Relaxed crystal structures

Nb3TeI6Br (P3m1), relaxed in rev-vdW-DF2:
{"group": "P3m1", "cell": {"a": 7.572, "c": 6.921}, "sites": [["Nb", "3d", 0.1341, 0.8659, 0], ["Te", "1a", 0, 0, 0.2991], ["I", "3d", 0.5018, 0.4982, 0.2265], ["I", "3d", 0.8298, 0.1702, 0.7329], ["Br", "1b", "1/3", "2/3", 0.8111]]}

NbOBr2F (Imm2), relaxed in rev-vdW-DF2:
{"group": "Imm2", "cell": {"a": 4.074, "b": 15.229, "c": 3.938}, "sites": [["Nb", "2a", 0, 0, 0], ["O", "2a", 0, 0, 0.4534], ["F", "2b", 0, 0.5, 0.46], ["Br", "4d", 0, 0.1622, 0.9285]]}

Nb2O2BrF5 (P-1), relaxed in rev-vdW-DF2:
{"group": "P-1", "cell": {"a": 5.632, "b": 5.619, "c": 11.749, "alpha": 100.82, "beta": 82.7, "gamma": 90}, "sites": [["Nb", "2i", 0.1997, 0.0467, 0.187], ["Nb", "2i", 0.7004, 0.5966, 0.1834], ["O", "2i", 0.4504, 0.8227, 0.1863], ["O", "2i", 0.9498, 0.8229, 0.189], ["F", "2i", 0.4524, 0.3208, 0.18], ["F", "2i", 0.95, 0.3214, 0.1831], ["F", "2i", 0.2411, 0.0415, 0.0249], ["F", "2i", 0.7467, 0.478, 0.0212], ["F", "2i", 0.6534, 0.596, 0.3444], ["Br", "2i", 0.152, 0.2018, 0.3998]]}

NbMoO3BrF4 (P-1), relaxed in rev-vdW-DF2:
{"group": "P-1", "cell": {"a": 5.615, "b": 5.629, "c": 11.823, "alpha": 103.72, "beta": 82.32, "gamma": 91.08}, "sites": [["Mo", "2i", 0.2042, 0.0107, 0.1887], ["Nb", "2i", 0.6758, 0.5274, 0.1867], ["O", "2i", 0.4297, 0.7984, 0.1863], ["O", "2i", 0.9484, 0.834, 0.1867], ["O", "2i", 0.4563, 0.2969, 0.1897], ["F", "2i", 0.959, 0.3305, 0.1892], ["F", "2i", 0.2386, 0.0259, 0.0313], ["F", "2i", 0.7469, 0.5071, 0.0241], ["F", "2i", 0.6578, 0.6745, 0.3489], ["Br", "2i", 0.1414, 0.1959, 0.3988]]}

Nb3O2Br2F9 (P-1), relaxed in rev-vdW-DF2:
{"group": "P-1", "cell": {"a": 5.606, "b": 5.458, "c": 19.033, "alpha": 101.88, "beta": 95.15, "gamma": 90.03}, "sites": [["Nb", "2i", 0.3142, 0.1329, 0.2059], ["Nb", "2i", 0.8155, 0.6859, 0.2118], ["Nb", "2i", 0.2629, 0.209, 0.416], ["O", "2i", 0.0946, 0.881, 0.2165], ["O", "2i", 0.5942, 0.952, 0.2179], ["F", "2i", 0.0173, 0.3581, 0.1951], ["F", "2i", 0.5053, 0.4433, 0.1969], ["Br", "2i", 0.2756, 0.0186, 0.0735], ["Br", "2i", 0.7696, 0.5875, 0.0773], ["F", "2i", 0.8215, 0.6095, 0.3023], ["F", "2i", 0.3162, 0.318, 0.3047], ["F", "2i", 0.2364, 0.1073, 0.5013], ["F", "2i", 0.5707, 0.3543, 0.4314], ["F", "2i", 0.9706, 0.1015, 0.3602], ["F", "2i", 0.1369, 0.5312, 0.4324], ["F", "2i", 0.394, 0.9192, 0.3609]]}

CuNb2Br2F12 (P-1), relaxed in rev-vdW-DF2:
{"group": "P-1", "cell": {"a": 5.208, "b": 6.114, "c": 9.239, "alpha": 97.89, "beta": 73.71, "gamma": 87.19}, "sites": [["Cu", "1a", 0, 0, 0], ["Nb", "2i", 0.3712, 0.1948, 0.3218], ["F", "2i", 0.1431, 0.0567, 0.2085], ["F", "2i", 0.6572, 0.146, 0.1057], ["F", "2i", 0.2791, 0.462, 0.2624], ["F", "2i", 0.5201, 0.901, 0.3196], ["F", "2i", 0.1175, 0.2209, 0.51], ["F", "2i", 0.6466, 0.3174, 0.3907], ["Br", "2i", 0.1519, 0.37, 0.9071]]}

AgNb2Br2F12 (P-1), relaxed in rev-vdW-DF2:
{"group": "P-1", "cell": {"a": 5.44, "b": 6.164, "c": 9.348, "alpha": 97.56, "beta": 71.9, "gamma": 87.39}, "sites": [["Ag", "1a", 0, 0, 0], ["Nb", "2i", 0.3685, 0.1961, 0.3252], ["F", "2i", 0.1394, 0.0582, 0.2274], ["F", "2i", 0.6235, 0.1722, 0.105], ["F", "2i", 0.26, 0.4668, 0.2825], ["F", "2i", 0.5327, 0.9042, 0.3059], ["F", "2i", 0.1391, 0.205, 0.5197], ["F", "2i", 0.6395, 0.3157, 0.3853], ["Br", "2i", 0.1523, 0.3752, 0.9057]]}

AgAuNb4Br4F24 (P-1), relaxed in rev-vdW-DF2:
{"group": "P-1", "cell": {"a": 5.499, "b": 12.269, "c": 9.52, "alpha": 98.73, "beta": 71.4, "gamma": 88.38}, "sites": [["Au", "1a", 0, 0, 0], ["Ag", "1c", 0, 0.5, 0], ["Nb", "2i", 0.3743, 0.094, 0.3336], ["F", "2i", 0.1618, 0.0147, 0.2376], ["F", "2i", 0.6374, 0.0719, 0.0986], ["F", "2i", 0.2776, 0.222, 0.2729], ["F", "2i", 0.5462, 0.9524, 0.3153], ["F", "2i", 0.1473, 0.1074, 0.5256], ["F", "2i", 0.6579, 0.1576, 0.3731], ["Nb", "2i", 0.3683, 0.6032, 0.319], ["F", "2i", 0.1388, 0.5317, 0.2246], ["F", "2i", 0.6117, 0.5991, 0.1093], ["F", "2i", 0.2451, 0.7411, 0.2953], ["F", "2i", 0.5355, 0.4549, 0.2956], ["F", "2i", 0.1454, 0.6019, 0.5125], ["F", "2i", 0.6313, 0.6646, 0.3856], ["Br", "2i", 0.1372, 0.1859, 0.9252], ["Br", "2i", 0.1653, 0.6851, 0.889]]}

NaAuNb4Br4F24 (P-1), relaxed in rev-vdW-DF2:
{"group": "P-1", "cell": {"a": 5.396, "b": 12.61, "c": 9.583, "alpha": 103.27, "beta": 72.8, "gamma": 90.49}, "sites": [["Au", "1a", 0, 0, 0], ["Na", "1c", 0, 0.5, 0], ["Nb", "2i", 0.3757, 0.0931, 0.343], ["F", "2i", 0.1593, 0.009, 0.2408], ["F", "2i", 0.6382, 0.0638, 0.1012], ["F", "2i", 0.2796, 0.213, 0.2817], ["F", "2i", 0.5463, 0.9554, 0.3171], ["F", "2i", 0.1533, 0.1119, 0.534], ["F", "2i", 0.6745, 0.1565, 0.3774], ["Nb", "2i", 0.3824, 0.6057, 0.317], ["F", "2i", 0.1612, 0.5398, 0.1988], ["F", "2i", 0.6466, 0.6063, 0.1238], ["F", "2i", 0.267, 0.7444, 0.313], ["F", "2i", 0.5302, 0.4556, 0.2859], ["F", "2i", 0.1407, 0.5997, 0.4996], ["F", "2i", 0.6354, 0.6609, 0.4101], ["Br", "2i", 0.135, 0.1819, 0.9453], ["Br", "2i", 0.1814, 0.6914, 0.872]]}

NaAgNb4Br4F24 (P-1), relaxed in rev-vdW-DF2:
{"group": "P-1", "cell": {"a": 5.325, "b": 12.652, "c": 9.452, "alpha": 101.43, "beta": 73.67, "gamma": 88.79}, "sites": [["Ag", "1a", 0, 0, 0], ["Na", "1c", 0, 0.5, 0], ["Nb", "2i", 0.373, 0.0898, 0.3356], ["F", "2i", 0.1445, 0.0189, 0.2275], ["F", "2i", 0.6332, 0.0754, 0.1094], ["F", "2i", 0.2681, 0.2193, 0.2928], ["F", "2i", 0.539, 0.948, 0.3016], ["F", "2i", 0.1466, 0.0961, 0.5245], ["F", "2i", 0.6596, 0.1478, 0.3925], ["Nb", "2i", 0.3768, 0.6047, 0.3154], ["F", "2i", 0.1526, 0.5351, 0.2011], ["F", "2i", 0.6352, 0.6047, 0.1182], ["F", "2i", 0.2414, 0.7395, 0.3031], ["F", "2i", 0.5391, 0.4574, 0.2899], ["F", "2i", 0.1427, 0.5987, 0.5015], ["F", "2i", 0.6333, 0.6635, 0.4034], ["Br", "2i", 0.1395, 0.1855, 0.9452], ["Br", "2i", 0.1769, 0.6939, 0.8694]]}

CuCdNb4Br4F24 (P-1), relaxed in rev-vdW-DF2:
{"group": "P-1", "cell": {"a": 5.27, "b": 12.579, "c": 9.187, "alpha": 98.8, "beta": 74.43, "gamma": 87.39}, "sites": [["Cu", "1a", 0, 0, 0], ["Cd", "1c", 0, 0.5, 0], ["Nb", "2i", 0.3798, 0.0919, 0.3215], ["F", "2i", 0.1475, 0.0292, 0.2058], ["F", "2i", 0.6602, 0.0699, 0.1061], ["F", "2i", 0.2887, 0.2246, 0.271], ["F", "2i", 0.5199, 0.9465, 0.311], ["F", "2i", 0.1341, 0.1015, 0.5099], ["F", "2i", 0.6537, 0.1475, 0.3954], ["Nb", "2i", 0.3583, 0.6026, 0.3291], ["F", "2i", 0.1128, 0.5347, 0.2196], ["F", "2i", 0.6068, 0.5862, 0.1131], ["F", "2i", 0.2407, 0.7338, 0.2856], ["F", "2i", 0.5101, 0.4583, 0.3138], ["F", "2i", 0.1161, 0.6073, 0.5187], ["F", "2i", 0.6279, 0.6626, 0.4016], ["Br", "2i", 0.1494, 0.1818, 0.9124], ["Br", "2i", 0.1592, 0.6941, 0.8992]]}

CuNb2Br2F12 (P-1), relaxed in rev-vdW-DF2:
{"group": "P-1", "cell": {"a": 4.992, "b": 5.041, "c": 13.45, "alpha": 89.09, "beta": 80.5, "gamma": 120}, "sites": [["Cu", "1a", 0, 0, 0], ["Nb", "2i", 0.2474, 0.643, 0.1895], ["F", "2i", 0.2847, 0.3711, 0.0963], ["F", "2i", 0.6337, 0.9684, 0.0914], ["F", "2i", 0.0055, 0.6985, 0.0936], ["F", "2i", 0.2285, 0.9612, 0.2533], ["F", "2i", 0.882, 0.3247, 0.2701], ["F", "2i", 0.514, 0.6258, 0.2675], ["Br", "2i", 0.7618, 0.7976, 0.477]]}
